Relaxed surfaces of TiNb6Mo3 (C2/m)

Miller indices refer to the conventional cell with roughly a = 13.8 Å, b = 4.6 Å, c = 5.6 Å, beta = 105.8°. A slab's termination, or an adsorbate's site, needn't be the most stable one. Unless it was free, the lattice is the bulk crystal's, which may come from another functional.

A (51-2) slab (18 Mo, 36 Nb and 6 Ti atoms), relaxed in r2SCAN:
60
Lattice="8.0242 0 0 -0.0558 10.6696 0 0 0 26.3193" pbc="T T F"
Nb 2.68 10.295 7.619
Nb 2.427 4.897 7.682
Nb 1.24 7.849 7.987
Mo 1.301 2.449 8.071
Mo -0.007 5.396 8.309
Ti 0.005 10.665 8.309
Nb 6.822 2.972 8.572
Mo 6.681 8.316 8.661
Nb 5.279 0.535 8.862
Nb 5.384 5.936 8.905
Nb 4.037 3.412 9.26
Nb 3.944 8.757 9.37
Mo 2.61 6.291 9.784
Nb 2.598 0.986 9.871
Ti 1.291 3.864 10.239
Mo 1.264 9.216 10.186
Mo 7.931 1.444 10.589
Nb -0.02 6.779 10.593
Nb 6.583 4.388 10.943
Nb 6.61 9.739 10.927
Nb 5.287 7.305 11.33
Nb 5.257 1.951 11.373
Nb 3.881 4.865 11.772
Mo 3.941 10.206 11.757
Mo 2.613 2.434 12.2
Ti 2.58 7.762 12.19
Mo 1.239 5.33 12.609
Nb 1.304 10.649 12.576
Nb 7.973 2.918 12.912
Nb 7.877 8.252 12.979
Nb 6.637 0.467 13.34
Nb 6.541 5.8 13.407
Mo 5.25 3.388 13.71
Nb 5.13 8.739 13.743
Ti 3.909 0.956 14.13
Mo 3.876 6.284 14.119
Nb 2.608 3.853 14.547
Mo 2.493 9.182 14.562
Nb 1.233 6.767 14.946
Nb 1.203 1.414 14.989
Nb 7.931 4.33 15.376
Nb 7.847 9.649 15.392
Nb 6.51 1.939 15.726
Mo 6.583 7.274 15.731
Ti 5.199 4.854 16.08
Mo 5.17 10.172 16.134
Nb 3.892 7.732 16.449
Mo 3.88 2.427 16.536
Nb 2.49 10.63 16.949
Nb 2.452 5.306 17.059
Nb 1.105 2.782 17.414
Nb 1.211 8.184 17.458
Mo 7.833 0.402 17.658
Nb 7.692 5.746 17.747
Mo 6.496 3.323 18.01
Ti 6.429 8.723 18.011
Mo 5.188 6.27 18.249
Nb 5.25 0.869 18.332
Nb 4.062 3.822 18.638
Nb 3.754 9.093 18.701

A (210) slab (18 Mo, 36 Nb and 6 Ti atoms), relaxed in r2SCAN:
60
Lattice="5.5896 0 0 1.9594 16.2023 0 0 0 25.7104" pbc="T T F"
Mo 4.678 4.389 7.679
Nb 1.868 4.479 7.657
Nb 1.876 9.011 7.929
Nb 4.535 9.112 7.914
Nb 2.76 2.061 8.444
Ti 1.861 13.54 8.357
Mo 4.58 13.682 8.397
Nb 5.536 2.183 8.557
Nb 5.59 6.592 8.904
Mo 2.818 6.689 8.955
Mo 2.872 11.226 9.302
Nb 5.636 11.34 9.324
Nb 2.931 15.93 9.515
Nb 5.681 15.847 9.612
Mo 0.99 4.271 10.069
Ti 3.779 4.252 10.067
Nb 6.529 8.892 10.365
Nb 3.73 8.942 10.457
Nb 3.786 13.451 10.767
Mo 6.599 13.512 10.778
Mo 4.678 1.855 11.12
Nb 1.903 1.926 11.163
Nb 1.92 6.457 11.538
Nb 4.709 6.502 11.581
Mo 4.734 11.121 11.947
Ti 1.929 11.108 11.957
Nb 4.729 15.695 12.291
Nb 1.931 15.767 12.303
Nb 5.628 4.021 12.643
Mo 2.859 4.11 12.683
Mo 2.875 8.723 13.028
Nb 5.695 8.812 13.068
Nb 2.964 13.34 13.419
Nb 5.762 13.268 13.407
Mo 1 1.712 13.763
Ti 3.805 1.725 13.753
Nb 1.024 6.331 14.13
Nb 3.814 6.376 14.172
Nb 3.831 10.907 14.548
Mo 6.645 10.978 14.591
Mo 6.684 15.523 14.932
Nb 3.907 15.584 14.944
Nb 2.004 3.891 15.253
Nb 4.794 3.941 15.345
Ti 1.955 8.581 15.644
Mo 4.744 8.562 15.641
Nb 2.012 13.188 16.098
Nb 4.762 13.105 16.195
Nb 5.687 1.493 16.387
Mo 2.862 1.607 16.408
Mo 2.916 6.143 16.756
Nb 5.734 6.241 16.806
Nb 5.788 10.65 17.154
Nb 2.974 10.772 17.267
Mo 3.113 15.353 17.314
Ti 5.832 15.495 17.353
Nb 1.199 3.721 17.796
Nb 3.857 3.822 17.781
Mo 1.056 8.444 18.031
Nb 3.866 8.354 18.053

A (112) slab (15 Mo, 30 Nb and 5 Ti atoms), relaxed in r2SCAN:
50
Lattice="7.31 0 0 -1.437 10.5725 0 0 0 25.3658" pbc="T T F"
Mo 5.032 0.911 7.688
Nb 4.596 6.428 7.66
Nb 1.557 5.044 7.972
Nb 0.875 10.164 7.979
Ti 5.859 3.594 8.38
Mo 5.227 8.867 8.424
Nb 2.29 7.579 8.585
Nb 3.112 2.223 8.67
Nb -0.046 0.848 9.096
Mo -0.607 6.161 9.171
Mo 3.729 4.897 9.546
Nb 3.037 10.087 9.707
Nb 0.855 3.492 9.983
Nb 0.059 8.736 10.035
Mo 5.192 2.125 10.454
Ti 4.5 7.412 10.49
Nb 2.234 0.758 10.855
Nb 1.642 6.061 10.889
Nb 5.9 4.674 11.336
Mo 5.249 9.956 11.377
Nb 3.083 3.281 11.821
Mo 2.305 8.574 11.828
Nb 0.051 1.913 12.232
Nb -0.59 7.214 12.271
Ti 4.51 0.571 12.683
Mo 3.791 5.857 12.683
Nb 0.862 4.5 13.095
Nb 0.222 9.801 13.134
Mo 5.277 3.14 13.538
Nb 4.499 8.433 13.545
Mo 2.333 1.758 13.989
Nb 1.682 7.039 14.03
Nb 6.785 0.383 14.511
Nb 5.94 5.653 14.477
Ti 3.082 4.302 14.876
Mo 2.391 9.588 14.912
Nb 0.213 2.978 15.331
Nb -0.583 8.221 15.383
Nb 4.546 1.627 15.659
Mo 3.853 6.817 15.82
Mo 0.88 5.553 16.194
Nb 1.755 0.294 16.27
Nb 4.47 9.491 16.696
Nb 5.292 4.135 16.781
Mo 2.355 2.847 16.942
Ti 1.723 8.12 16.986
Nb 6.707 1.55 17.387
Nb 6.025 6.67 17.394
Mo 3.987 0.23 17.678
Nb 2.986 5.286 17.706

A (311) slab (30 Mo, 60 Nb and 10 Ti atoms), relaxed in r2SCAN:
100
Lattice="9.7332 0 0 -4.2801 13.757 0 0 0 27.5022" pbc="T T F"
Mo 4.976 11.31 7.696
Nb 2.377 6.865 7.912
Nb 0.28 13.641 7.88
Mo -0.188 2.087 8.212
Mo -2.516 8.983 8.209
Nb 2.478 11.206 8.277
Nb 4.482 4.39 8.412
Nb -0.276 6.708 8.439
Nb -2.497 13.53 8.423
Ti 4.46 8.952 8.72
Ti 6.546 2.025 8.779
Nb 1.688 4.299 8.843
Nb -0.37 11.193 8.762
Nb 6.686 6.654 9.073
Nb 4.494 13.435 9.142
Mo 3.955 1.908 9.423
Mo 1.806 8.805 9.46
Nb -0.941 4.154 9.611
Nb -3.131 11.046 9.67
Mo 3.899 6.443 9.914
Mo 1.769 13.312 9.918
Nb 1.296 1.866 10.238
Nb -0.87 8.748 10.208
Mo 6.078 4.118 10.39
Mo 3.947 10.985 10.494
Nb -0.875 13.229 10.729
Nb 1.269 6.366 10.762
Nb 8.266 1.774 10.914
Nb 6.128 8.616 10.969
Ti 3.386 4.027 11.178
Ti 1.235 10.9 11.176
Nb -1.457 6.285 11.388
Nb -3.598 13.172 11.459
Nb 5.501 1.668 11.669
Nb 3.369 8.555 11.712
Mo 0.703 3.945 11.952
Mo -1.433 10.814 11.957
Nb 5.536 6.159 12.187
Nb 3.393 13.041 12.208
Mo 2.868 1.583 12.494
Mo 0.709 8.467 12.498
Nb 7.786 3.893 12.737
Nb 5.644 10.765 12.781
Mo 2.887 6.129 13.019
Mo 0.74 12.99 12.985
Nb 0.206 1.511 13.301
Nb -1.935 8.363 13.3
Nb 5.043 3.767 13.512
Nb 2.887 10.645 13.565
Ti 0.186 6.036 13.751
Ti -1.954 12.915 13.751
Nb 7.218 1.427 13.937
Nb 5.063 8.305 13.99
Nb 2.307 3.709 14.202
Nb 0.166 10.561 14.202
Mo 7.218 5.943 14.484
Mo 5.085 12.84 14.518
Nb 4.462 1.307 14.721
Nb 2.319 8.179 14.765
Mo -0.337 3.605 15.004
Mo -2.496 10.489 15.008
Nb 4.569 5.913 15.315
Nb 2.432 12.788 15.294
Mo 1.805 1.258 15.545
Mo -0.331 8.127 15.55
Nb 6.736 3.517 15.791
Nb 4.605 10.404 15.834
Nb -0.31 12.657 16.043
Nb 1.829 5.787 16.114
Ti 8.87 1.172 16.326
Ti 6.719 8.045 16.324
Nb 3.977 3.456 16.533
Nb 1.84 10.299 16.588
Nb -0.897 5.706 16.74
Nb -3.033 12.6 16.773
Mo 6.158 1.087 17.009
Mo 4.028 7.954 17.112
Nb 1.242 3.324 17.294
Nb -0.923 10.206 17.264
Mo 6.206 5.629 17.588
Mo 4.056 12.517 17.584
Nb 3.503 1.026 17.832
Nb 1.313 7.918 17.891
Mo 8.299 3.267 18.042
Mo 6.15 10.164 18.079
Nb 3.419 5.418 18.429
Nb 1.331 12.394 18.361
Nb 0.742 0.879 18.741
Nb -1.316 7.773 18.659
Ti 3.559 10.047 18.723
Ti 5.645 3.12 18.782
Nb 0.648 5.364 19.063
Nb 5.623 7.682 19.09
Nb -1.411 12.299 19.08
Nb 7.627 0.866 19.226
Mo 2.888 3.089 19.293
Mo 0.56 9.985 19.29
Nb 7.728 5.207 19.59
Nb 5.545 12.189 19.622
Mo 5.129 0.763 19.806

A (111) slab (12 Mo, 24 Nb and 4 Ti atoms), relaxed in r2SCAN with the first 20 atoms held:
40
Lattice="7.2037 0 0 0.0249 7.3099 0 0 0 26.1708" pbc="T T F"
Nb 5.078 0.86 10.625
Mo 0.782 2.323 10.643
Mo 3.664 3.803 10.648
Mo 6.546 5.283 10.652
Nb 2.25 6.746 10.67
Nb 1.496 4.498 12.22
Nb 0.039 0.248 12.278
Nb 2.966 1.705 12.311
Ti 5.833 3.102 12.265
Nb 4.422 5.955 12.252
Mo 5.119 0.92 13.878
Mo 0.797 2.4 13.883
Mo 3.68 3.881 13.887
Nb 6.587 5.343 13.905
Nb 2.237 6.768 13.86
Nb 0.099 0.303 15.546
Ti 2.966 1.699 15.5
Nb 5.833 3.096 15.455
Nb 1.555 4.553 15.487
Nb 4.401 6.156 15.513
Nb 0.817 2.541 7.4
Nb 5.13 0.904 7.56
Mo 3.232 3.694 7.569
Mo 6.955 5.354 7.569
Mo 2.087 6.356 7.565
Nb 0.063 0.148 9.034
Nb 2.904 1.619 9.026
Nb 5.84 3.119 9.021
Nb 4.382 5.913 8.95
Ti 1.491 4.486 9.228
Mo 0.808 2.461 17.143
Mo 2.279 6.856 17.146
Mo 5.132 1.013 17.162
Nb 3.716 3.935 17.172
Nb 6.574 5.373 17.169
Nb 2.937 1.732 18.531
Ti 0.121 0.343 18.576
Nb 5.94 3.096 18.58
Nb 1.561 4.74 18.574
Nb 4.375 6.286 18.596

A (100) slab (6 Mo, 12 Nb and 2 Ti atoms), relaxed in r2SCAN:
20
Lattice="4.5442 0 0 0 5.5896 0 0 0 26.9046" pbc="T T F"
Nb 0 1.133 7.477
Nb 0 3.85 7.678
Nb 2.272 0.131 8.809
Mo 2.272 2.867 8.801
Ti 0 1.977 10.078
Mo 0 4.772 10.076
Nb 2.272 3.828 11.385
Mo 2.272 1.052 11.469
Nb 0 0.152 12.726
Nb 0 2.938 12.8
Nb 2.272 4.755 14.105
Nb 2.272 1.951 14.178
Mo 0 1.051 15.435
Nb 0 3.865 15.519
Ti 2.272 0.126 16.826
Mo 2.272 2.921 16.829
Nb 0 1.972 18.096
Mo 0 4.827 18.104
Nb 2.272 3.843 19.227
Nb 2.272 0.971 19.428

A (110) slab (9 Mo, 18 Nb and 3 Ti atoms), relaxed in r2SCAN with the first 10 atoms held:
30
Lattice="5.5896 0 0 -1.8151 7.081 0 0 0 26.8534" pbc="T T F"
Mo 0.98 5.623 11.694
Ti 3.774 5.623 11.694
Nb 3.772 1.017 12.532
Nb 0.972 1.108 12.563
Mo -0.888 3.606 13.41
Nb 1.927 3.697 13.441
Nb 0.033 6.09 14.251
Mo 2.847 6.182 14.282
Nb 2.803 1.599 15.129
Nb 0.003 1.69 15.159
Ti 3.754 7.057 7.635
Mo 2.784 0.104 7.651
Nb 0.948 2.564 8.199
Nb 3.727 2.484 8.25
Mo -0.889 5.023 9.108
Nb 1.891 5.154 9.111
Nb 1.869 0.504 9.981
Mo 4.678 0.564 9.986
Nb 2.784 3.087 10.784
Nb -0.008 3.151 10.818
Mo 0.979 4.135 16.026
Ti 3.791 4.147 16.019
Nb 1.931 6.632 16.816
Nb -0.868 6.705 16.874
Mo 4.699 2.134 17.739
Nb 1.932 2.24 17.755
Mo 2.874 4.739 18.537
Nb 0.047 4.598 18.557
Nb 2.857 0.033 19.294
Nb 5.537 0.051 19.281

A (22-1) slab (30 Mo, 60 Nb and 10 Ti atoms), relaxed in r2SCAN:
100
Lattice="11.7399 0 0 3.8875 14.0936 0 0 0 25.0756" pbc="T T F"
Ti 11.624 0.081 7.685
Nb 2.288 1.815 7.743
Nb 4.313 8.871 7.809
Nb 4.546 3.566 8.024
Nb 6.549 10.617 8.005
Mo 6.973 5.162 8.32
Mo 8.802 12.2 8.264
Nb 9.355 6.909 8.384
Nb 11.216 13.873 8.393
Mo 9.58 1.396 8.51
Nb 11.888 2.985 8.567
Mo 11.528 8.374 8.615
Nb 13.872 10.064 8.64
Mo 2.463 4.698 8.863
Mo 4.329 11.733 8.903
Nb 4.635 6.384 9.108
Nb 6.492 13.45 9.078
Nb 4.918 1.037 9.183
Nb 6.886 8.066 9.196
Ti 7.301 2.694 9.48
Nb 9.657 4.387 9.513
Ti 9.227 9.748 9.484
Nb 11.555 11.354 9.528
Nb 12.007 6.073 9.832
Nb 13.863 13.113 9.809
Mo 2.502 7.748 10.015
Mo 0.471 0.702 10.087
Nb 2.765 2.409 10.345
Nb 4.743 9.465 10.363
Mo 5.056 4.038 10.499
Mo 6.995 11.09 10.494
Nb 9.266 12.708 10.631
Nb 7.389 5.662 10.68
Mo 7.681 0.294 10.83
Mo 9.672 7.37 10.848
Nb 9.944 1.954 11.048
Nb 11.911 8.98 11.06
Nb 12.241 3.702 11.288
Nb 14.187 10.708 11.301
Ti 2.833 5.383 11.56
Ti 4.724 12.435 11.576
Nb 3.168 0.014 11.775
Nb 5.15 7.046 11.79
Nb 5.524 1.697 11.92
Nb 7.481 8.747 11.939
Mo 7.788 3.312 12.111
Mo 9.716 10.371 12.105
Nb 10.102 5.033 12.317
Nb 11.998 12.076 12.282
Mo 12.383 6.68 12.529
Mo 14.229 13.714 12.547
Nb 0.882 1.267 12.759
Nb 2.874 8.318 12.794
Mo 3.196 2.989 12.965
Mo 5.155 10.024 12.971
Nb 7.391 11.648 13.137
Nb 5.46 4.604 13.155
Nb 7.816 6.287 13.301
Nb 9.722 13.349 13.285
Ti 8.151 0.917 13.515
Ti 10.148 7.959 13.5
Nb 10.483 2.599 13.788
Nb 12.424 9.687 13.775
Nb 12.78 4.346 14.027
Nb 14.701 11.415 14.016
Mo 3.303 6.006 14.246
Mo 5.199 13.024 14.227
Nb 3.596 0.639 14.396
Nb 5.606 7.687 14.445
Mo 5.928 2.263 14.576
Mo 7.877 9.304 14.581
Nb 8.219 3.892 14.731
Nb 10.129 10.929 14.713
Mo 10.513 5.599 14.989
Mo 12.37 12.646 15.061
Nb 10.717 0.227 15.244
Nb 12.748 7.281 15.267
Nb 3.316 9.04 15.547
Nb 1.328 1.914 15.562
Ti 3.683 3.607 15.595
Ti 5.644 10.646 15.592
Nb 6.066 5.264 15.892
Nb 7.986 12.328 15.879
Nb 8.38 6.944 15.997
Nb 10.237 14.01 15.968
Mo 8.522 1.603 16.212
Mo 10.543 8.661 16.172
Nb 12.74 10.33 16.436
Nb 10.836 3.316 16.509
Mo 3.343 12.02 16.46
Mo 1.404 4.905 16.566
Nb 3.656 6.522 16.683
Nb 5.517 13.485 16.692
Mo 4.012 1.139 16.756
Mo 6.07 8.194 16.812
Nb 6.438 2.735 17.051
Nb 8.323 9.777 17.07
Nb 8.696 4.486 17.332
Nb 10.559 11.523 17.266
Ti 11.1 6.22 17.391
